Relaxed point defects in ScTaO4 (P2/c)

Each is one defect in a periodic cell, named by the atoms that it adds and removes. Nearby atoms may have rearranged, and its site needn't be the most stable one. Unless it was free, the lattice is the bulk crystal's, which may come from another functional.

One interstitial H atom (HO32Sc8Ta8, net moment 1 μB), relaxed in r2SCAN with the lattice free:
49
Lattice="4.6277 5.6946 5.1361 4.6758 -5.7522 5.1571 9.4804 22.8537 -0.0315" pbc="T T T"
O 3.498 7.894 0.492
O 8.247 19.303 0.469
Sc 2.407 3.807 1.32
Sc 7.137 15.298 1.289
O 10.729 19.29 2.047
O 5.998 7.862 2.098
O 5.818 10.8 2.128
O 10.458 22.189 2.234
O 3.544 0.679 2.875
O 8.414 12 2.926
O 3.436 3.523 3.083
O 8.203 14.944 3.056
Ta 4.615 -0.81 3.705
Ta 9.464 16.139 3.845
Sc 11.807 18.997 3.82
Ta 4.703 4.698 3.864
Sc 7.12 7.485 3.872
Ta 9.453 10.37 3.9
O 5.934 3.496 4.647
O 10.674 14.941 4.667
O 10.411 17.783 4.714
O 10.668 20.656 4.651
O 5.717 0.591 4.765
O 5.706 6.288 4.836
O 10.436 12.005 4.816
H 5.04 -2.763 5.074
O 8.393 5.058 5.479
O 8.348 10.774 5.497
O 13.126 16.47 5.475
O 13.111 22.206 5.475
O 8.149 7.878 5.612
O 12.973 19.302 5.594
Sc 7 3.808 6.421
Ta 9.425 6.648 6.445
Ta 9.36 12.408 6.442
Sc 11.783 15.205 6.446
Ta 14.101 23.784 6.386
Ta 14.12 18.033 6.461
O 10.665 7.851 7.219
O 15.355 19.263 7.21
O 15.155 22.182 7.348
O 10.394 10.77 7.381
O 13.07 11.966 8.017
O 8.348 0.576 8.083
O 8.087 3.528 8.18
O 12.807 14.901 8.249
Sc 11.742 7.545 8.994
Sc 16.398 18.985 9.019
O 10.446 3.412 9.849
